Relaxed structures from a DFT study of Ti(OMe)4 adsorbed on amorphous HfO2 with 6.7 OH per nm²

They can include metastable forms and reference structures, such as a clean host or a free molecule. Learned potentials proposed many of the starting structures, and made any amorphous part.

A slab (C4H26Hf28O67Ti), relaxed in r2SCAN+rVV10 with the first 49 atoms held:
126
Lattice="11.0452 0 0 -0.3012 10.8186 0 0 0 37" pbc="T T F"
H 3.936 6.808 5
O 4.146 7.473 5.655
H 0.503 1.544 6.021
H 2.618 3.776 6.006
O 1.034 0.885 6.479
O 1.971 3.436 6.627
H 6.892 8.544 6.691
O 1.544 9.102 6.869
O 9.528 8.735 7.066
Hf 3.057 7.979 7.209
H 4.377 10.627 7.22
O 2.018 6.307 7.3
O 4.565 9.685 7.311
O 6.901 8.257 7.61
Hf -0.088 9.996 7.559
O 10.165 4.413 7.75
Hf 2.333 1.742 7.914
O 4.261 1.958 7.916
Hf 1.026 4.792 7.981
H 6.879 6.044 7.958
O 9.872 0.572 8.287
O 6.962 5.309 8.578
O 7.571 2.533 8.751
Hf 8.725 8.243 8.782
O 1.72 0.124 8.932
Hf 5.617 9.168 9.042
O 1.548 3.061 9.13
Hf 8.717 4.309 9.109
O 3.958 7.954 9.117
Hf 5.618 2.347 9.356
O 9.403 6.454 9.389
O 10.53 9.066 9.431
O 5.564 0.263 9.567
Hf 8.797 1.012 9.78
O 7.66 9.826 9.836
O 0.983 5.385 9.872
O 5.046 4.194 9.951
O 6.887 7.56 9.973
O 9.74 2.813 10.215
Hf 6.206 5.764 10.69
O 1.466 8.172 10.661
Hf 0.733 10.249 10.7
Hf -0.152 6.857 10.828
Hf 0.517 3.438 10.92
O 7.726 4.499 10.956
O 4.279 2.079 11.061
O 6.846 1.814 11.203
Hf 3.387 7.977 11.179
O 5.192 9.052 11.168
O 9.921 0.15 11.279
O 0.952 1.456 11.323
O 4.151 6.12 11.357
Hf 5.16 0.33 11.638
O 2.828 10.179 11.559
O 10.363 5.044 11.677
Hf 7.372 8.71 11.738
Hf 3.997 4.036 11.782
O 9.404 8.079 11.774
O 2.066 3.775 12.153
O 5.816 4.252 12.541
O 6.72 6.905 12.465
O 6.65 10.454 12.522
Hf 7.485 3.144 12.589
O 0.448 9.883 12.694
Hf 10.774 1.055 12.979
O 0.431 6.896 13
O 8.848 1.726 13.241
O -0.036 3.115 13.325
O 3.024 8.128 13.254
O 4.365 0.463 13.523
O 8.338 4.756 13.664
Hf 10.314 5.105 13.703
Hf 10.135 8.61 13.712
Hf 2.303 10.127 13.683
O 7.965 8.778 13.811
O 3.658 4.297 13.906
H 5.869 4.812 13.909
O 1.624 1.11 13.988
Hf 7.923 0.143 14.14
O 6.555 1.858 14.164
Hf 1.981 3.115 14.189
Hf 7.467 6.66 14.333
O 9.639 10.54 14.401
Hf 1.879 7.037 14.544
O 9.498 6.869 14.617
O 1.161 5.038 14.752
O 6.033 5.2 14.838
O 0.999 8.788 14.873
Hf 5.021 1.176 15.294
H 4.425 7.079 15.364
O 3.548 2.502 15.503
O 3.642 6.533 15.536
O 3.328 10.332 15.636
H 8.191 3.528 15.723
O 6.323 10.574 15.752
Hf 4.429 4.437 15.901
O 9.988 4.488 15.874
O 6.565 7.614 15.873
H 9.596 2.462 15.961
H 6.265 9.619 15.978
O 0.978 2.88 16.134
C 9.147 3.423 16.246
H 2.836 10.089 16.424
H 1.134 0.867 16.482
O 5.666 2.782 16.635
O 1.019 6.673 16.566
H 6.17 7.045 16.562
Ti 0.714 4.731 16.713
H 6.598 2.98 16.765
C 1.189 1.806 17.038
O 2.673 4.558 17.193
H 8.986 3.416 17.33
H 0.746 8.546 17.355
H 2.169 1.896 17.512
O 5.265 5.501 17.457
C 1.207 7.592 17.624
H 0.41 1.821 17.806
H 2.963 5.29 17.756
H 2.281 7.75 17.794
H 5.696 5.043 18.18
O 0.003 4.735 18.361
H 9.185 5.607 18.47
H 0.758 7.214 18.544
C 9.947 5.156 19.116
H 9.51 4.304 19.645
H 10.26 5.895 19.86

A slab (C4H26Hf28O67Ti), relaxed in r2SCAN+rVV10 with the first 49 atoms held:
126
Lattice="11.0452 0 0 -0.3012 10.8186 0 0 0 37" pbc="T T F"
H 3.936 6.808 5
O 4.146 7.473 5.655
H 0.503 1.544 6.021
H 2.618 3.776 6.006
O 1.034 0.885 6.479
O 1.971 3.436 6.627
H 6.892 8.544 6.691
O 1.544 9.102 6.869
O 9.528 8.735 7.066
Hf 3.057 7.979 7.209
H 4.377 10.627 7.22
O 2.018 6.307 7.3
O 4.565 9.685 7.311
O 6.901 8.257 7.61
Hf -0.088 9.996 7.559
O 10.165 4.413 7.75
Hf 2.333 1.742 7.914
O 4.261 1.958 7.916
Hf 1.026 4.792 7.981
H 6.879 6.044 7.958
O 9.872 0.572 8.287
O 6.962 5.309 8.578
O 7.571 2.533 8.751
Hf 8.725 8.243 8.782
O 1.72 0.124 8.932
Hf 5.617 9.168 9.042
O 1.548 3.061 9.13
Hf 8.717 4.309 9.109
O 3.958 7.954 9.117
Hf 5.618 2.347 9.356
O 9.403 6.454 9.389
O 10.53 9.066 9.431
O 5.564 0.263 9.567
Hf 8.797 1.012 9.78
O 7.66 9.826 9.836
O 0.983 5.385 9.872
O 5.046 4.194 9.951
O 6.887 7.56 9.973
O 9.74 2.813 10.215
Hf 6.206 5.764 10.69
O 1.466 8.172 10.661
Hf 0.733 10.249 10.7
Hf -0.152 6.857 10.828
Hf 0.517 3.438 10.92
O 7.726 4.499 10.956
O 4.279 2.079 11.061
O 6.846 1.814 11.203
Hf 3.387 7.977 11.179
O 5.192 9.052 11.168
O 9.918 0.151 11.282
O 0.95 1.456 11.322
O 4.151 6.12 11.357
Hf 5.159 0.331 11.638
O 2.827 10.178 11.559
O 10.361 5.046 11.677
Hf 7.371 8.712 11.738
Hf 3.998 4.035 11.781
O 9.403 8.079 11.772
O 2.066 3.778 12.151
O 5.819 4.257 12.537
O 6.722 6.905 12.464
O 6.649 10.455 12.522
Hf 7.484 3.144 12.591
O 0.445 9.881 12.694
Hf 10.772 1.055 12.98
O 0.429 6.897 13
O 8.846 1.728 13.249
O -0.038 3.116 13.32
O 3.014 8.124 13.254
O 4.362 0.461 13.522
O 8.341 4.751 13.669
Hf 10.316 5.105 13.698
Hf 10.131 8.61 13.71
Hf 2.301 10.125 13.682
O 7.964 8.779 13.81
O 3.669 4.282 13.903
H 5.868 4.815 13.907
O 1.622 1.107 13.984
Hf 7.921 0.143 14.142
O 6.549 1.859 14.164
Hf 1.982 3.114 14.186
Hf 7.464 6.661 14.333
O 9.637 10.539 14.402
O 9.495 6.869 14.612
Hf 1.872 7.036 14.55
O 1.169 5.032 14.74
O 6.032 5.202 14.836
O 0.994 8.789 14.877
Hf 5.016 1.175 15.294
H 4.416 7.083 15.368
O 3.539 2.496 15.51
O 3.634 6.534 15.534
O 3.327 10.327 15.634
H 8.157 3.585 15.762
O 6.32 10.574 15.753
Hf 4.426 4.433 15.899
O 9.968 4.516 15.911
O 6.555 7.621 15.865
H 6.261 9.617 15.975
H 9.535 2.502 16.073
O 0.951 2.874 16.111
C 9.097 3.482 16.311
H 2.843 10.073 16.423
H 1.176 0.867 16.451
O 5.658 2.779 16.639
O 0.954 6.661 16.564
H 6.163 7.051 16.555
Ti 0.673 4.725 16.708
H 6.588 2.974 16.779
C 1.167 1.803 17.014
O 2.667 4.573 17.161
H 0.563 8.55 17.255
H 8.923 3.536 17.392
O 5.26 5.508 17.449
H 2.122 1.926 17.533
C 0.935 7.592 17.629
H 0.353 1.776 17.747
H 2.946 5.335 17.69
H 1.95 7.734 18.023
H 5.729 5.065 18.159
O 0.223 4.53 18.432
H 0.286 7.237 18.432
H 1.715 3.988 19.731
C 0.657 4.272 19.735
H 0.073 3.455 20.17
H 0.527 5.161 20.36

A slab (C4H26Hf28O67Ti), relaxed in r2SCAN+rVV10 with the first 49 atoms held:
126
Lattice="11.0452 0 0 -0.3012 10.8186 0 0 0 37" pbc="T T F"
H 3.936 6.808 5
O 4.146 7.473 5.655
H 0.503 1.544 6.021
H 2.618 3.776 6.006
O 1.034 0.885 6.479
O 1.971 3.436 6.627
H 6.892 8.544 6.691
O 1.544 9.102 6.869
O 9.528 8.735 7.066
Hf 3.057 7.979 7.209
H 4.377 10.627 7.22
O 2.018 6.307 7.3
O 4.565 9.685 7.311
O 6.901 8.257 7.61
Hf -0.088 9.996 7.559
O 10.165 4.413 7.75
Hf 2.333 1.742 7.914
O 4.261 1.958 7.916
Hf 1.026 4.792 7.981
H 6.879 6.044 7.958
O 9.872 0.572 8.287
O 6.962 5.309 8.578
O 7.571 2.533 8.751
Hf 8.725 8.243 8.782
O 1.72 0.124 8.932
Hf 5.617 9.168 9.042
O 1.548 3.061 9.13
Hf 8.717 4.309 9.109
O 3.958 7.954 9.117
Hf 5.618 2.347 9.356
O 9.403 6.454 9.389
O 10.53 9.066 9.431
O 5.564 0.263 9.567
Hf 8.797 1.012 9.78
O 7.66 9.826 9.836
O 0.983 5.385 9.872
O 5.046 4.194 9.951
O 6.887 7.56 9.973
O 9.74 2.813 10.215
Hf 6.206 5.764 10.69
O 1.466 8.172 10.661
Hf 0.733 10.249 10.7
Hf -0.152 6.857 10.828
Hf 0.517 3.438 10.92
O 7.726 4.499 10.956
O 4.279 2.079 11.061
O 6.846 1.814 11.203
Hf 3.387 7.977 11.179
O 5.192 9.052 11.168
O 9.921 0.15 11.28
O 0.953 1.456 11.324
O 4.151 6.12 11.357
Hf 5.159 0.332 11.638
O 2.828 10.178 11.559
O 10.366 5.047 11.68
Hf 7.369 8.711 11.738
Hf 3.997 4.034 11.781
O 9.403 8.078 11.773
O 2.065 3.781 12.153
O 5.82 4.261 12.533
O 6.72 6.907 12.465
O 6.647 10.454 12.523
Hf 7.485 3.147 12.588
O 0.446 9.882 12.693
Hf 10.773 1.056 12.979
O 0.428 6.898 13.009
O 8.847 1.729 13.241
O -0.036 3.115 13.323
O 3.008 8.124 13.255
O 4.36 0.471 13.521
O 8.342 4.759 13.662
Hf 10.32 5.106 13.706
Hf 10.129 8.613 13.708
Hf 2.302 10.126 13.682
O 7.964 8.78 13.81
O 3.678 4.265 13.9
H 5.866 4.818 13.904
O 1.621 1.106 13.989
Hf 7.921 0.147 14.14
O 6.553 1.861 14.163
Hf 1.986 3.11 14.187
Hf 7.468 6.66 14.332
O 9.637 10.542 14.402
O 9.497 6.874 14.622
Hf 1.864 7.043 14.56
O 1.179 5.024 14.75
O 6.031 5.202 14.834
O 0.996 8.801 14.876
Hf 5.018 1.178 15.294
H 4.41 7.079 15.364
O 3.539 2.498 15.523
O 3.633 6.522 15.523
O 3.336 10.327 15.631
H 8.176 3.536 15.713
O 6.323 10.579 15.754
Hf 4.429 4.433 15.901
O 9.975 4.491 15.874
O 6.577 7.611 15.879
H 9.577 2.465 15.963
H 6.264 9.625 15.982
O 0.964 2.869 16.126
C 9.128 3.429 16.243
H 2.862 10.066 16.424
H 1.154 0.858 16.469
O 0.892 6.668 16.545
O 5.667 2.781 16.634
H 6.178 7.04 16.565
Ti 0.695 4.711 16.716
H 6.598 2.982 16.762
C 1.175 1.795 17.03
H 0.459 8.596 17.104
O 2.662 4.59 17.168
H 8.96 3.426 17.326
O 5.276 5.499 17.447
C 0.28 7.576 17.447
H 2.141 1.902 17.53
H 10.244 7.406 17.475
H 2.928 5.354 17.701
H 0.376 1.79 17.778
H 5.678 5.047 18.191
O 0.016 4.661 18.372
H 0.69 7.444 18.453
H 9.178 5.393 18.764
C 10.044 4.961 19.28
H 9.729 4.052 19.801
H 10.402 5.68 20.023

A slab (C4H26Hf28O67Ti), relaxed in r2SCAN+rVV10 with the first 49 atoms held:
126
Lattice="11.0452 0 0 -0.3012 10.8186 0 0 0 37" pbc="T T F"
H 3.936 6.808 5
O 4.146 7.473 5.655
H 0.503 1.544 6.021
H 2.618 3.776 6.006
O 1.034 0.885 6.479
O 1.971 3.436 6.627
H 6.892 8.544 6.691
O 1.544 9.102 6.869
O 9.528 8.735 7.066
Hf 3.057 7.979 7.209
H 4.377 10.627 7.22
O 2.018 6.307 7.3
O 4.565 9.685 7.311
O 6.901 8.257 7.61
Hf -0.088 9.996 7.559
O 10.165 4.413 7.75
Hf 2.333 1.742 7.914
O 4.261 1.958 7.916
Hf 1.026 4.792 7.981
H 6.879 6.044 7.958
O 9.872 0.572 8.287
O 6.962 5.309 8.578
O 7.571 2.533 8.751
Hf 8.725 8.243 8.782
O 1.72 0.124 8.932
Hf 5.617 9.168 9.042
O 1.548 3.061 9.13
Hf 8.717 4.309 9.109
O 3.958 7.954 9.117
Hf 5.618 2.347 9.356
O 9.403 6.454 9.389
O 10.53 9.066 9.431
O 5.564 0.263 9.567
Hf 8.797 1.012 9.78
O 7.66 9.826 9.836
O 0.983 5.385 9.872
O 5.046 4.194 9.951
O 6.887 7.56 9.973
O 9.74 2.813 10.215
Hf 6.206 5.764 10.69
O 1.466 8.172 10.661
Hf 0.733 10.249 10.7
Hf -0.152 6.857 10.828
Hf 0.517 3.438 10.92
O 7.726 4.499 10.956
O 4.279 2.079 11.061
O 6.846 1.814 11.203
Hf 3.387 7.977 11.179
O 5.192 9.052 11.168
O 9.918 0.151 11.282
O 0.95 1.456 11.323
O 4.151 6.12 11.357
Hf 5.159 0.331 11.638
O 2.827 10.178 11.559
O 10.362 5.046 11.677
Hf 7.371 8.712 11.738
Hf 3.997 4.035 11.781
O 9.403 8.079 11.772
O 2.066 3.778 12.152
O 5.818 4.257 12.537
O 6.722 6.905 12.464
O 6.649 10.455 12.522
Hf 7.484 3.144 12.591
O 0.445 9.881 12.694
Hf 10.772 1.055 12.98
O 0.429 6.897 13
O 8.846 1.728 13.249
O -0.038 3.116 13.321
O 3.014 8.125 13.254
O 4.362 0.462 13.522
O 8.341 4.751 13.669
Hf 10.316 5.105 13.698
Hf 10.131 8.61 13.71
Hf 2.301 10.125 13.682
O 7.964 8.779 13.81
O 3.669 4.281 13.903
H 5.868 4.815 13.907
O 1.622 1.107 13.985
Hf 7.921 0.143 14.142
O 6.55 1.86 14.164
Hf 1.982 3.114 14.187
Hf 7.465 6.661 14.333
O 9.637 10.539 14.402
Hf 1.872 7.037 14.55
O 9.495 6.869 14.612
O 1.17 5.032 14.741
O 6.032 5.202 14.836
O 0.995 8.789 14.876
Hf 5.016 1.175 15.294
H 4.416 7.083 15.367
O 3.539 2.496 15.511
O 3.635 6.534 15.533
O 3.328 10.327 15.634
H 8.156 3.588 15.764
O 6.319 10.574 15.753
Hf 4.426 4.433 15.899
O 9.968 4.516 15.912
O 6.555 7.621 15.864
H 6.26 9.617 15.975
H 9.533 2.503 16.071
O 0.952 2.876 16.113
C 9.097 3.482 16.311
H 2.844 10.071 16.423
H 1.19 0.871 16.459
O 5.658 2.779 16.639
O 0.954 6.663 16.563
H 6.162 7.051 16.554
Ti 0.674 4.727 16.708
H 6.589 2.974 16.779
C 1.17 1.808 17.02
O 2.668 4.575 17.161
H 0.561 8.554 17.247
H 8.924 3.535 17.393
O 5.261 5.508 17.449
H 2.12 1.94 17.544
C 0.927 7.596 17.626
H 0.352 1.777 17.747
H 2.946 5.338 17.688
H 1.938 7.736 18.03
H 5.728 5.065 18.16
O 0.225 4.538 18.434
H 0.269 7.244 18.423
H 1.718 4.043 19.748
C 0.654 4.304 19.741
H 0.084 3.481 20.183
H 0.502 5.198 20.355

The free adsorbate (C4H12O4Ti), relaxed in r2SCAN+rVV10:
21
C4H12O4Ti
Ti 0.364 0.05 -0.11
C 1.694 -2.68 0.015
O 1.26 -1.459 -0.515
H 1.473 -2.751 1.085
H 1.2 -3.51 -0.499
H 2.775 -2.782 -0.124
C 1.271 2.874 -0.51
O 1.383 1.479 -0.565
H 2.101 3.328 -1.06
H 1.31 3.23 0.526
H 0.332 3.216 -0.96
C -1.993 -0.446 -2.002
O -1.2 0.12 -0.996
H -2.995 -0.652 -1.614
H -1.559 -1.383 -2.366
H -2.084 0.247 -2.843
C -1.108 0.229 2.538
O -0.036 0.102 1.645
H -1.154 -0.647 3.193
H -2.059 0.316 2.001
H -0.975 1.118 3.161
